Relaxed structures: V4SiSe8

In V4SiSe8, every V atom was replaced by P, Sb or Bi. Each began in the structure of V4SiSe8, and the atoms and the lattice relaxed within its symmetry.

V4SiSe8 (F-43m), spin-polarized, relaxed in r2SCAN (VASP):
{"group": "F-43m", "cell": {"a": 10.304}, "sites": [["Se", "16e", 0.1276, 0.1276, 0.6276], ["Se", "16e", 0.1322, 0.1322, 0.1322], ["Si", "4a", 0, 0, 0], ["V", "16e", 0.1091, 0.1091, 0.3909]]}

V4SiSe8 (F-43m), spin-polarized, relaxed in MS-B86bl (VASP):
{"group": "F-43m", "cell": {"a": 10.339}, "sites": [["Se", "16e", 0.1276, 0.1276, 0.6276], ["Se", "16e", 0.1329, 0.1329, 0.1329], ["Si", "4a", 0, 0, 0], ["V", "16e", 0.1094, 0.1094, 0.3906]]}

P4SiSe8 (F-43m), unstable to distortion according to a learned potential, relaxed in PBEsol (GPAW):
{"group": "F-43m", "cell": {"a": 10.57}, "sites": [["P", "16e", 0.1133, 0.1133, 0.3867], ["Se", "16e", 0.118, 0.118, 0.618], ["Se", "16e", 0.1251, 0.1251, 0.1251], ["Si", "4a", 0, 0, 0]]}

P4SiSe8 (F-43m), unstable to distortion according to a learned potential, relaxed in MS-B86bl (VASP):
{"group": "F-43m", "cell": {"a": 10.826}, "sites": [["P", "16e", 0.1116, 0.1116, 0.3884], ["Se", "16e", 0.1131, 0.1131, 0.6131], ["Se", "16e", 0.1221, 0.1221, 0.1221], ["Si", "4a", 0, 0, 0]]}

Sb4SiSe8 (F-43m), relaxed in PBEsol (GPAW):
{"group": "F-43m", "cell": {"a": 11.387}, "sites": [["Sb", "16e", 0.1185, 0.1185, 0.3815], ["Se", "16e", 0.1162, 0.1162, 0.1162], ["Se", "16e", 0.1211, 0.1211, 0.6211], ["Si", "4a", 0, 0, 0]]}

Sb4SiSe8 (F-43m), relaxed in MS-B86bl (VASP):
{"group": "F-43m", "cell": {"a": 11.596}, "sites": [["Sb", "16e", 0.118, 0.118, 0.382], ["Se", "16e", 0.1147, 0.1147, 0.1147], ["Se", "16e", 0.1182, 0.1182, 0.6182], ["Si", "4a", 0, 0, 0]]}

Bi4SiSe8 (F-43m), relaxed in PBEsol (GPAW):
{"group": "F-43m", "cell": {"a": 11.584}, "sites": [["Bi", "16e", 0.119, 0.119, 0.381], ["Se", "16e", 0.1146, 0.1146, 0.1146], ["Se", "16e", 0.1231, 0.1231, 0.6231], ["Si", "4a", 0, 0, 0]]}

Bi4SiSe8 (F-43m), relaxed in MS-B86bl (VASP):
{"group": "F-43m", "cell": {"a": 11.784}, "sites": [["Bi", "16e", 0.1183, 0.1183, 0.3817], ["Se", "16e", 0.1133, 0.1133, 0.1133], ["Se", "16e", 0.1203, 0.1203, 0.6203], ["Si", "4a", 0, 0, 0]]}

P4SiSe8 (F-43m), held on the lattice of V4SiSe8, relaxed in r2SCAN (VASP):
{"group": "F-43m", "cell": {"a": 10.127}, "sites": [["P", "16e", 0.1138, 0.1138, 0.3862], ["Se", "16e", 0.1242, 0.1242, 0.6242], ["Se", "16e", 0.1263, 0.1263, 0.1263], ["Si", "4a", 0, 0, 0]]}

P4SiSe8 (F-43m), held on the lattice of V4SiSe8, relaxed in PBEsol (GPAW):
{"group": "F-43m", "cell": {"a": 9.979}, "sites": [["P", "16e", 0.1138, 0.1138, 0.3862], ["Se", "16e", 0.1275, 0.1275, 0.6275], ["Se", "16e", 0.1284, 0.1284, 0.1284], ["Si", "4a", 0, 0, 0]]}

P4SiSe8 (F-43m), held on the lattice of V4SiSe8, relaxed in MS-B86bl (VASP):
{"group": "F-43m", "cell": {"a": 10.139}, "sites": [["P", "16e", 0.1134, 0.1134, 0.3866], ["Se", "16e", 0.1232, 0.1232, 0.6232], ["Se", "16e", 0.1265, 0.1265, 0.1265], ["Si", "4a", 0, 0, 0]]}
